Relaxed surfaces of Cu3SiTe4 (I-42m)

Miller indices refer to the conventional cell with roughly a = 5.9 Å, c = 11.7 Å. A slab's termination, or an adsorbate's site, needn't be the most stable one. Unless it was free, the lattice is the bulk crystal's, which may come from another functional.

A (001) slab (6 Cu, 2 Si and 8 Te atoms), relaxed in r2SCAN:
16
Lattice="5.8897 0 0 0 5.8897 0 0 0 26.0832" pbc="T T F"
Te 1.526 1.483 8.516
Te 4.364 4.407 8.516
Cu 0 0 10.016
Cu 0 2.945 9.993
Si 2.945 2.945 10
Te 4.319 1.385 11.59
Te 1.57 4.505 11.59
Cu 0 2.945 12.771
Cu 2.945 0 13.313
Te 1.375 1.56 14.494
Te 4.515 4.33 14.494
Si 0 0 16.083
Cu 2.945 0 16.09
Cu 2.945 2.945 16.067
Te 4.471 1.462 17.567
Te 1.419 4.428 17.567

A (001) slab with H added as an adsorbate (12 Cu, 1 H, 4 Si and 16 Te atoms), relaxed in r2SCAN with the first 18 atoms held:
33
Lattice="5.8897 5.8897 0 -5.8897 5.8897 0 0 0 26.0832" pbc="T T F"
Te -1.526 4.407 7.266
Te 4.364 4.407 7.266
Te -4.364 7.373 7.266
Te 1.526 7.373 7.266
Si -2.945 2.945 8.75
Cu 0 2.945 8.743
Si 2.945 2.945 8.75
Cu 0 8.835 8.743
Cu 0 0 8.766
Cu 0 5.89 8.766
Te -4.319 4.505 10.34
Te 1.57 4.505 10.34
Te -1.57 7.275 10.34
Te 4.319 7.275 10.34
Cu 0 2.945 11.521
Cu 0 8.835 11.521
Cu -2.945 5.89 12.063
Cu 2.945 5.89 12.063
Te -1.375 10.216 13.233
Te 1.332 1.556 13.295
Te -1.415 4.299 13.31
Te 1.379 7.418 13.285
Cu -2.328 6.545 14.347
Si 5.764 5.955 14.849
Cu 2.907 3.055 14.866
Si -0.031 5.949 14.881
Cu 3.185 5.875 14.939
Cu 2.944 8.755 14.867
Te 1.337 10.276 16.316
Te -1.371 1.558 16.447
Te 1.432 4.537 16.357
Te -1.348 7.502 16.442
H -3.48 5.668 16.57

A (001) slab with H added as an adsorbate (12 Cu, 1 H, 4 Si and 16 Te atoms), relaxed in r2SCAN with the first 18 atoms held:
33
Lattice="5.8897 5.8897 0 -5.8897 5.8897 0 0 0 26.0832" pbc="T T F"
Te -1.526 4.407 7.266
Te 4.364 4.407 7.266
Te -4.364 7.373 7.266
Te 1.526 7.373 7.266
Si -2.945 2.945 8.75
Cu 0 2.945 8.743
Si 2.945 2.945 8.75
Cu 0 8.835 8.743
Cu 0 0 8.766
Cu 0 5.89 8.766
Te -4.319 4.505 10.34
Te 1.57 4.505 10.34
Te -1.57 7.275 10.34
Te 4.319 7.275 10.34
Cu 0 2.945 11.521
Cu 0 8.835 11.521
Cu -2.945 5.89 12.063
Cu 2.945 5.89 12.063
Te 1.371 1.58 13.252
Te -1.371 4.31 13.252
Te 1.37 7.44 13.259
Te -1.37 10.23 13.259
Cu -2.945 5.89 14.708
Si -0.054 0.062 14.817
Cu 2.943 2.979 14.832
Si 0.054 5.827 14.817
Cu 2.947 8.8 14.832
Cu 2.945 5.89 14.884
Te -1.402 7.325 16.316
Te 1.402 10.344 16.316
Te -1.428 1.482 16.364
Te 1.428 4.408 16.364
H -2.945 5.89 16.358

A (001) slab (12 Cu, 4 Si and 16 Te atoms), relaxed in r2SCAN with the first 18 atoms held:
32
Lattice="5.8897 5.8897 0 -5.8897 5.8897 0 0 0 26.0832" pbc="T T F"
Te -1.526 4.407 7.266
Te 4.364 4.407 7.266
Te -4.364 7.373 7.266
Te 1.526 7.373 7.266
Si -2.945 2.945 8.75
Cu 0 2.945 8.743
Si 2.945 2.945 8.75
Cu 0 8.835 8.743
Cu 0 0 8.766
Cu 0 5.89 8.766
Te -4.319 4.505 10.34
Te 1.57 4.505 10.34
Te -1.57 7.275 10.34
Te 4.319 7.275 10.34
Cu 0 2.945 11.521
Cu 0 8.835 11.521
Cu -2.945 5.89 12.063
Cu 2.945 5.89 12.063
Te -1.371 4.334 13.216
Te -1.37 10.225 13.215
Te 1.387 1.569 13.264
Te 1.386 7.457 13.264
Si -0.086 0.087 14.831
Cu -2.99 3.059 14.813
Cu 2.897 3.063 14.813
Si -0.088 5.977 14.831
Cu -2.767 5.83 14.895
Cu 3.121 5.818 14.9
Te -1.449 1.59 16.33
Te -4.509 4.545 16.302
Te 1.373 4.543 16.304
Te -1.446 7.487 16.33

A (001) slab with O2H added as an adsorbate (12 Cu, 1 H, 2 O, 4 Si and 16 Te atoms), relaxed in r2SCAN with the first 18 atoms held:
35
Lattice="5.8897 5.8897 0 -5.8897 5.8897 0 0 0 26.0832" pbc="T T F"
Te -1.526 4.407 7.266
Te 4.364 4.407 7.266
Te -4.364 7.373 7.266
Te 1.526 7.373 7.266
Si -2.945 2.945 8.75
Cu 0 2.945 8.743
Si 2.945 2.945 8.75
Cu 0 8.835 8.743
Cu 0 0 8.766
Cu 0 5.89 8.766
Te -4.319 4.505 10.34
Te 1.57 4.505 10.34
Te -1.57 7.275 10.34
Te 4.319 7.275 10.34
Cu 0 2.945 11.521
Cu 0 8.835 11.521
Cu -2.945 5.89 12.063
Cu 2.945 5.89 12.063
Te 1.401 7.453 13.158
Te -1.348 10.287 13.198
Te 1.467 1.595 13.352
Te -1.363 4.376 13.364
Cu -3.499 5.323 14.626
Cu 2.957 3.187 14.814
Si 0.126 5.944 14.84
Cu 2.995 8.661 14.837
Si 0.057 11.67 14.845
Cu 2.759 5.925 14.888
Te 4.515 7.193 16.339
Te -1.162 7.726 16.265
Te 1.057 9.691 16.343
Te 1.362 4.429 16.42
O -2.688 6.1 16.362
O -3.721 6.759 17.164
H -3.728 6.183 17.942

A (001) slab with O2H added as an adsorbate (12 Cu, 1 H, 2 O, 4 Si and 16 Te atoms), relaxed in r2SCAN with the first 18 atoms held:
35
Lattice="5.8897 5.8897 0 -5.8897 5.8897 0 0 0 26.0832" pbc="T T F"
Te -1.526 4.407 7.266
Te 4.364 4.407 7.266
Te -4.364 7.373 7.266
Te 1.526 7.373 7.266
Si -2.945 2.945 8.75
Cu 0 2.945 8.743
Si 2.945 2.945 8.75
Cu 0 8.835 8.743
Cu 0 0 8.766
Cu 0 5.89 8.766
Te -4.319 4.505 10.34
Te 1.57 4.505 10.34
Te -1.57 7.275 10.34
Te 4.319 7.275 10.34
Cu 0 2.945 11.521
Cu 0 8.835 11.521
Cu -2.945 5.89 12.063
Cu 2.945 5.89 12.063
Te 1.473 1.675 13.212
Te -1.374 4.319 13.24
Te -1.305 10.28 13.237
Te 1.361 7.443 13.307
Si 0.082 0.09 14.744
Cu -3.339 5.557 14.728
Cu -2.803 2.825 14.837
Cu 2.95 3.162 14.831
Si -0.086 5.9 14.833
Cu 3.102 5.951 14.885
Te -1.809 7.097 16.207
Te 1.186 9.912 16.206
Te 1.44 4.592 16.339
Te -1.211 1.461 16.383
O -4.116 5.111 17.839
O 0.793 10.836 18.891
H 1.251 10.206 19.467
